Relaxed surfaces of LaIrIn2 (Cmcm)

Miller indices refer to the conventional cell with roughly a = 4.5 Å, b = 10.2 Å, c = 8.0 Å. A slab's termination, or an adsorbate's site, needn't be the most stable one. Unless it was free, the lattice is the bulk crystal's, which may come from another functional.

A (010) slab with N added as an adsorbate (16 In, 8 Ir, 8 La and 1 N atoms), relaxed in RPBE with the first 16 atoms held:
33
Lattice="-8.9625 0 0 -4.4813 -8.3574 0 0 0 24.7325" pbc="T T F"
La -8.963 -2.089 6.806
La -4.481 -2.089 6.806
In -11.203 -7.861 7.292
In -6.722 -7.861 7.292
In -11.203 -4.675 7.292
In -6.722 -4.675 7.292
Ir -8.963 -6.268 8.242
Ir -4.481 -6.268 8.242
Ir -6.722 -2.089 8.794
Ir -2.241 -2.089 8.794
In -8.963 -3.788 9.578
In -4.481 -3.788 9.578
In -8.963 -0.391 9.578
In -4.481 -0.391 9.578
La -11.203 -6.268 10.395
La -6.722 -6.268 10.395
La -6.722 -2.076 11.83
La -2.241 -2.093 11.863
In -8.952 -7.928 12.706
In -4.492 -7.928 12.706
In -8.943 -4.594 12.67
In -4.501 -4.594 12.67
Ir -11.203 -6.25 13.162
Ir -6.722 -6.244 13.389
Ir -8.961 -2.086 14
Ir -4.483 -2.086 14
In -6.722 -3.751 14.87
In -2.241 -3.494 14.914
In -6.722 -0.535 14.922
In -2.241 -0.321 14.919
La -9.302 -6.127 15.661
La -4.142 -6.127 15.661
N -11.203 -5.204 16.314

A (010) slab with O added as an adsorbate (16 In, 8 Ir, 8 La and 1 O atoms), relaxed in RPBE with the first 16 atoms held:
33
Lattice="-8.9625 0 0 -4.4813 -8.3574 0 0 0 24.7325" pbc="T T F"
La -8.963 -2.089 6.806
La -4.481 -2.089 6.806
In -11.203 -7.861 7.292
In -6.722 -7.861 7.292
In -11.203 -4.675 7.292
In -6.722 -4.675 7.292
Ir -8.963 -6.268 8.242
Ir -4.481 -6.268 8.242
Ir -6.722 -2.089 8.794
Ir -2.241 -2.089 8.794
In -8.963 -3.788 9.578
In -4.481 -3.788 9.578
In -8.963 -0.391 9.578
In -4.481 -0.391 9.578
La -11.203 -6.268 10.395
La -6.722 -6.268 10.395
La -6.722 -2.07 11.823
La -2.24 -2.072 11.833
In -8.972 -7.946 12.698
In -4.472 -7.946 12.698
In -8.999 -4.595 12.666
In -4.444 -4.594 12.666
Ir -6.722 -6.242 13.251
Ir -11.203 -6.251 13.464
Ir -8.962 -2.092 14.011
Ir -4.481 -2.092 14.011
In -6.721 -3.545 14.784
In -2.24 -3.777 14.879
In -6.722 -0.357 14.918
In -2.24 -0.594 14.963
La -8.613 -6.205 15.602
La -4.831 -6.204 15.602
O -6.722 -5.325 16.427

A (010) slab with O added as an adsorbate (16 In, 8 Ir, 8 La and 1 O atoms), relaxed in RPBE with the first 16 atoms held:
33
Lattice="-8.9625 0 0 -4.4813 -8.3574 0 0 0 24.7325" pbc="T T F"
La -8.963 -2.089 6.806
La -4.481 -2.089 6.806
In -11.203 -7.861 7.292
In -6.722 -7.861 7.292
In -11.203 -4.675 7.292
In -6.722 -4.675 7.292
Ir -8.963 -6.268 8.242
Ir -4.481 -6.268 8.242
Ir -6.722 -2.089 8.794
Ir -2.241 -2.089 8.794
In -8.963 -3.788 9.578
In -4.481 -3.788 9.578
In -8.963 -0.391 9.578
In -4.481 -0.391 9.578
La -11.203 -6.268 10.395
La -6.722 -6.268 10.395
La -6.722 -2.05 11.799
La -2.241 -2.128 11.8
In -8.977 -7.909 12.717
In -4.467 -7.909 12.717
In -8.978 -4.628 12.718
In -4.466 -4.628 12.718
Ir -11.203 -6.269 13.501
Ir -6.722 -6.267 13.487
Ir -8.962 -2.089 13.98
Ir -4.482 -2.089 13.98
In -6.722 -3.571 14.764
In -2.241 -0.611 14.77
In -2.241 -3.793 14.897
In -6.722 -0.388 14.895
La -8.568 -6.272 15.818
La -4.876 -6.272 15.818
O -6.722 -6.275 16.942

A (010) slab (16 In, 8 Ir and 8 La atoms), relaxed in RPBE with the first 16 atoms held:
32
Lattice="-8.9625 0 0 -4.4813 -8.3574 0 0 0 24.7325" pbc="T T F"
La -8.963 -2.089 6.806
La -4.481 -2.089 6.806
In -11.203 -7.861 7.292
In -6.722 -7.861 7.292
In -11.203 -4.675 7.292
In -6.722 -4.675 7.292
Ir -8.963 -6.268 8.242
Ir -4.481 -6.268 8.242
Ir -6.722 -2.089 8.794
Ir -2.241 -2.089 8.794
In -8.963 -3.788 9.578
In -4.481 -3.788 9.578
In -8.963 -0.391 9.578
In -4.481 -0.391 9.578
La -11.203 -6.268 10.395
La -6.722 -6.268 10.395
La -6.722 -2.095 11.84
La -2.241 -2.084 11.838
In -8.968 -7.969 12.657
In -4.476 -7.969 12.657
In -8.965 -4.568 12.658
In -4.479 -4.568 12.658
Ir -6.722 -6.271 13.443
Ir -11.203 -6.268 13.469
Ir -8.965 -2.089 14.004
Ir -4.479 -2.089 14.004
In -6.722 -3.672 14.938
In -2.241 -3.688 14.927
In -6.722 -0.492 14.927
In -2.241 -0.507 14.94
La -8.942 -6.269 15.433
La -4.501 -6.269 15.433
